Relaxed surfaces of SnDy3Se2 (P-3m1)

Miller indices refer to the conventional cell with roughly a = 4.2 Å, c = 10.2 Å. A slab's termination, or an adsorbate's site, needn't be the most stable one. Unless it was free, the lattice is the bulk crystal's, which may come from another functional.

A (01-12) slab (15 Dy, 10 Se and 5 Sn atoms), relaxed in r2SCAN+rVV10:
30
Lattice="4.1714 0 0 0 12.4588 0 0 0 27.2106" pbc="T T F"
Sn 0 12.401 7.368
Se 0 4.319 7.627
Dy 2.086 2.16 7.731
Se 0 8.242 7.738
Dy 2.086 10.279 7.925
Dy 2.086 6.3 8.014
Sn 2.086 2.105 10.627
Dy 0 4.248 10.64
Dy 0 12.444 10.61
Se 2.086 6.325 10.737
Dy 0 8.338 10.688
Se 2.086 10.359 10.74
Dy 2.086 2.036 13.611
Sn 0 4.19 13.605
Dy 2.086 6.344 13.6
Se 0 8.415 13.631
Dy 2.086 10.419 13.605
Se 0 12.423 13.58
Dy 0 0.042 16.522
Se 2.086 2.055 16.474
Se 2.086 10.48 16.471
Dy 0 4.132 16.571
Sn 2.086 6.274 16.583
Dy 0 8.395 16.601
Dy 2.086 2.08 19.197
Dy 2.086 10.559 19.286
Se 0 0.138 19.473
Dy 2.086 6.22 19.48
Se 0 4.061 19.584
Sn 0 8.438 19.843

A (01-13) slab (15 Dy, 10 Se and 5 Sn atoms), relaxed in r2SCAN+rVV10 with the first 11 atoms held:
30
Lattice="4.1714 0 0 -2.0857 14.8483 0 0 0 27.261" pbc="T T F"
Sn 0 0 11.724
Dy 0 12.769 12.183
Se 2.086 10.72 12.609
Dy 0 8.743 12.958
Se 2.086 6.765 13.308
Dy 0 4.716 13.734
Sn 2.086 2.637 14.193
Dy 0 0.557 14.652
Se 0 13.356 15.078
Dy 2.086 11.379 15.428
Se 0 9.402 15.777
Se 2.086 5.384 7.76
Dy 0 3.613 8.236
Se 2.086 1.548 8.33
Sn 0 12.121 8.947
Dy 2.086 14.332 8.867
Dy 2.086 10.158 9.855
Se 0 8.137 10.115
Dy 2.086 6.18 10.455
Se 0 4.165 10.917
Dy 2.086 2.071 11.28
Dy 2.086 7.396 16.282
Sn 0 5.256 16.755
Dy 2.086 3.108 17.065
Se 0 1.106 17.636
Dy 0 13.961 17.706
Se 2.086 12.135 18.315
Dy 0 10.156 18.461
Dy 0 6.262 19.483
Sn 2.086 8.27 19.457

A (01-13) slab (30 Dy, 20 Se and 10 Sn atoms), relaxed in r2SCAN+rVV10 with the first 22 atoms held:
60
Lattice="8.3427 0 0 -2.0857 14.8483 0 0 0 27.6871" pbc="T T F"
Sn 0 0 11.724
Sn 4.171 0 11.724
Dy 0 12.769 12.183
Dy 4.171 12.769 12.183
Se 2.086 10.72 12.609
Se 6.257 10.72 12.609
Dy 0 8.743 12.958
Dy 4.171 8.743 12.958
Se 2.086 6.765 13.308
Se 6.257 6.765 13.308
Dy 0 4.716 13.734
Dy 4.171 4.716 13.734
Sn 2.086 2.637 14.193
Sn 6.257 2.637 14.193
Dy 0 0.557 14.652
Dy 4.171 0.557 14.652
Se 0 13.356 15.078
Se 4.171 13.356 15.078
Dy 2.086 11.379 15.428
Dy 6.257 11.379 15.428
Se 0 9.402 15.777
Se 4.171 9.402 15.777
Se 2.086 5.359 7.734
Se 6.257 1.564 8.278
Dy -0.003 3.587 8.283
Dy 4.174 3.586 8.284
Se 2.085 1.577 8.381
Sn 0.003 12.114 8.939
Dy 2.091 14.332 8.868
Dy 6.252 14.327 8.868
Sn 4.168 12.115 8.956
Dy 2.084 10.142 9.861
Dy 6.259 10.153 9.86
Se -0.016 8.106 10.098
Se 4.187 8.107 10.097
Dy 2.087 6.181 10.445
Dy 6.256 6.13 10.502
Se 0.036 4.16 10.944
Se 4.135 4.159 10.944
Dy 2.085 2.075 11.288
Dy 6.257 2.099 11.267
Dy 2.085 7.377 16.265
Dy 6.257 7.374 16.27
Sn 0.026 5.256 16.694
Sn 4.145 5.257 16.694
Dy 2.087 3.089 17.04
Dy 6.255 3.188 17.298
Se 0.015 1.072 17.623
Se 4.156 1.066 17.625
Dy -0.009 13.939 17.712
Dy 4.18 13.951 17.719
Se 2.089 12.099 18.318
Se 6.254 12.082 18.314
Dy 0.035 10.091 18.486
Dy 4.137 10.089 18.488
Sn 6.258 8.245 19.449
Dy -0.18 5.999 19.511
Dy 4.351 6.001 19.511
Sn 2.084 8.067 19.461
Se 6.256 4.039 20.035

A (11-24) slab (42 Dy, 28 Se and 14 Sn atoms), relaxed in r2SCAN+rVV10:
84
Lattice="13.1386 0 0 0 14.45 0 0 0 26.6187" pbc="T T F"
Sn 8.677 1.023 7.932
Dy 3.679 14.024 8.216
Dy 7.453 5.881 8.314
Dy 7.604 12.762 8.262
Se 1.13 13.097 8.261
Se 1.186 5.942 8.372
Se 5.027 11.685 8.514
Se 5.002 4.793 8.689
Sn 9.237 3.635 8.844
Sn 9.232 10.438 8.837
Dy 12.031 4.681 9.148
Dy 11.851 11.867 9.059
Dy 2.504 3.816 9.577
Dy 2.518 10.976 9.695
Dy 6.391 2.496 9.776
Se 0.065 2.315 9.88
Se 0.027 9.618 9.932
Dy 6.371 9.617 9.95
Se 3.786 1.325 10.325
Se 3.76 8.481 10.379
Dy 10.587 1.247 10.473
Dy 10.613 8.455 10.614
Sn 7.815 14.426 10.704
Sn 7.893 7.201 10.8
Dy 1.251 7.249 10.919
Dy 1.32 14.357 10.916
Dy 5.014 13.228 11.327
Dy 5.088 6.085 11.378
Se 11.809 13.254 11.437
Se 11.819 6.009 11.521
Dy 9.184 11.947 11.812
Dy 9.207 4.726 11.895
Se 2.522 4.899 12.091
Se 2.48 12.042 12.238
Sn 6.486 3.648 12.476
Dy 13.099 3.651 12.519
Sn 6.498 10.885 12.564
Dy 13.035 10.896 12.582
Dy 3.81 2.412 13.02
Se 10.533 2.379 13.063
Dy 3.833 9.613 13.122
Se 10.498 9.638 13.126
Se 1.211 1.199 13.493
Dy 7.877 1.224 13.497
Dy 7.899 8.425 13.599
Se 1.176 8.458 13.556
Dy 11.813 14.391 14.037
Sn 5.223 7.19 14.142
Dy 11.749 7.187 14.099
Sn 5.211 14.403 14.054
Se 9.229 13.245 14.38
Se 9.187 5.938 14.527
Dy 2.502 6.112 14.724
Dy 2.525 13.341 14.807
Se 13.028 4.828 15.097
Dy 6.622 4.752 15.241
Se 13.039 12.033 15.181
Dy 6.695 12.06 15.292
Dy 10.458 3.588 15.7
Dy 10.389 10.931 15.703
Sn 3.816 3.636 15.819
Sn 3.895 10.861 15.915
Dy 1.096 2.382 16.005
Dy 1.122 9.59 16.145
Se 7.949 2.356 16.239
Se 7.923 9.512 16.294
Dy 5.338 1.22 16.669
Se 11.682 1.22 16.687
Se 11.644 8.523 16.739
Dy 5.318 8.342 16.843
Dy 9.191 14.312 16.924
Dy 9.205 7.022 17.042
Dy 12.817 6.156 17.471
Dy 12.997 13.42 17.56
Sn 2.477 0.4 17.782
Sn 2.472 7.202 17.775
Se 6.707 6.045 17.929
Se 6.682 13.603 18.105
Se 10.523 4.895 18.247
Dy 4.256 4.956 18.305
Dy 8.03 11.263 18.402
Se 10.579 12.191 18.358
Dy 4.105 12.526 18.357
Sn 3.032 9.814 18.687

A (01-13) slab (30 Dy, 20 Se and 10 Sn atoms), relaxed in r2SCAN+rVV10:
60
Lattice="8.3427 0 0 -2.0857 14.8483 0 0 0 27.6871" pbc="T T F"
Se 2.041 1.404 7.987
Se 6.299 1.404 7.986
Dy -0.002 3.079 7.981
Sn 0.024 11.985 8.513
Sn 4.146 11.981 8.514
Dy 6.255 14.184 8.514
Dy 2.087 14.255 8.463
Dy 2.078 10.033 9.538
Dy 6.264 10.055 9.516
Se -0.003 8.022 9.768
Se 4.176 8.038 9.789
Se 0.001 4.169 10.504
Se 4.171 4.231 10.467
Dy 2.111 6.205 10.484
Dy 6.233 6.202 10.482
Dy 2.131 2.096 10.901
Dy 6.212 2.094 10.901
Sn 2.085 14.817 11.31
Sn 0.001 0.001 11.351
Dy -0.007 12.72 11.668
Dy 4.178 12.722 11.664
Se 6.256 10.713 12.245
Se 2.087 10.714 12.26
Dy 0 8.739 12.637
Dy 4.172 8.742 12.652
Se 2.082 6.795 13.171
Se 6.261 6.793 13.17
Dy 0.001 4.731 13.443
Dy 4.171 4.708 13.418
Sn 2.086 2.637 13.844
Sn 6.257 2.637 13.844
Dy 4.171 0.542 14.244
Dy 0 0.565 14.269
Se 0.003 13.327 14.516
Se 4.167 13.328 14.517
Dy 2.086 11.382 15.05
Dy 6.257 11.38 15.035
Se -0.001 9.407 15.427
Se 4.173 9.409 15.442
Dy 2.093 7.402 16.019
Dy 6.25 7.4 16.023
Sn 4.17 5.273 16.336
Sn 0.001 5.305 16.377
Dy 2.04 3.178 16.786
Dy 6.303 3.179 16.786
Se 0 1.042 17.22
Se 4.17 1.104 17.183
Dy -0.025 13.917 17.203
Dy 4.195 13.92 17.205
Se 2.089 12.1 17.919
Se 6.252 12.083 17.898
Dy 0.008 10.089 18.149
Dy 4.164 10.066 18.172
Dy -0.001 5.866 19.224
Dy 4.174 5.938 19.173
Sn 2.061 8.137 19.174
Sn 6.282 8.14 19.173
Dy 4.173 2.195 19.706
Se 2.13 3.869 19.7
Se 6.215 3.869 19.701

A (01-14) slab (15 Dy, 10 Se and 5 Sn atoms), relaxed in r2SCAN+rVV10 with the first 13 atoms held:
30
Lattice="4.1714 0 0 0 17.6586 0 0 0 27.0901" pbc="T T F"
Dy 0 0.961 11.237
Dy 2.086 7.907 11.823
Se 2.086 16.65 11.946
Sn 0 5.912 12.568
Dy 0 14.742 12.568
Se 2.086 12.833 13.191
Dy 2.086 3.917 13.313
Dy 0 10.863 13.899
Se 0 1.948 14.022
Dy 2.086 0.039 14.645
Sn 2.086 8.868 14.645
Se 0 15.789 15.267
Dy 0 6.873 15.39
Dy 2.086 1.682 7.815
Sn 0 17.349 8.199
Dy 2.086 15.561 9.378
Dy 0 4.918 9.813
Se 0 13.61 9.797
Sn 2.086 2.948 10.444
Dy 2.086 11.877 10.667
Se 0 9.911 11.071
Dy 2.086 13.844 15.807
Se 2.086 4.838 16.045
Dy 0 2.792 16.874
Sn 0 11.991 16.98
Se 2.086 1.026 17.256
Dy 2.086 9.805 17.393
Se 0 7.841 18.206
Dy 2.086 5.804 18.604
Se 0 4.144 19.343

A (01-14) slab (15 Dy, 10 Se and 5 Sn atoms), relaxed in r2SCAN+rVV10 with the first 10 atoms held:
30
Lattice="4.1714 0 0 0 17.6586 0 0 0 25.1363" pbc="T T F"
Se 0 9.876 11.114
Dy 0 0.961 11.237
Dy 2.086 7.907 11.823
Se 2.086 16.65 11.946
Sn 0 5.912 12.568
Dy 0 14.742 12.568
Se 2.086 12.833 13.191
Dy 2.086 3.917 13.313
Dy 0 10.863 13.899
Se 0 1.948 14.022
Dy 2.086 1.654 7.842
Se 2.086 10.712 7.84
Sn 0 17.332 8.168
Dy 0 9.035 8.538
Se 2.086 6.993 8.959
Dy 2.086 15.569 9.364
Dy 0 5.068 9.784
Se 0 13.666 9.847
Sn 2.086 2.992 10.424
Dy 2.086 11.819 10.459
Dy 2.086 0.006 14.678
Sn 2.086 8.833 14.712
Se 0 15.817 15.289
Dy 0 6.756 15.352
Dy 2.086 13.914 15.772
Se 2.086 4.831 16.177
Dy 0 2.79 16.599
Sn 0 12.151 16.969
Se 2.086 1.112 17.296
Dy 2.086 10.171 17.294

A (01-15) slab (18 Dy, 12 Se and 6 Sn atoms), relaxed in r2SCAN+rVV10 with the first 18 atoms held:
36
Lattice="4.1714 0 0 -2.0857 20.719 0 0 0 28.5955" pbc="T T F"
Se 2.086 13.247 12.077
Sn 0 6.299 12.151
Se 0 20.07 12.225
Dy 0 11.358 12.979
Dy 2.086 18.233 13.036
Dy 2.086 4.388 13.092
Se 0 16.396 13.847
Sn 2.086 9.448 13.921
Se 0 2.5 13.995
Dy 2.086 14.508 14.749
Dy 2.086 0.663 14.806
Dy 0 7.538 14.862
Se 2.086 19.545 15.616
Sn 0 12.597 15.69
Se 2.086 5.649 15.764
Dy 0 17.657 16.519
Dy 0 3.813 16.575
Dy 2.086 10.687 16.632
Dy 2.086 1.54 7.843
Sn 2.086 20.313 8.389
Dy 0 5.032 9.522
Dy 0 18.684 9.782
Sn 2.086 3.113 10.314
Se 2.086 16.791 10.407
Dy 0 1.139 11.246
Dy 2.086 8.173 11.252
Dy 0 15.159 11.443
Se 2.086 2.046 17.188
Se 0 8.743 17.493
Sn 2.086 15.911 17.763
Dy 0 13.779 18.345
Dy 2.086 6.784 18.532
Se 0 5.097 19.068
Se 2.086 11.922 19.342
Dy 0 9.944 19.955
Se 2.086 8.376 20.856
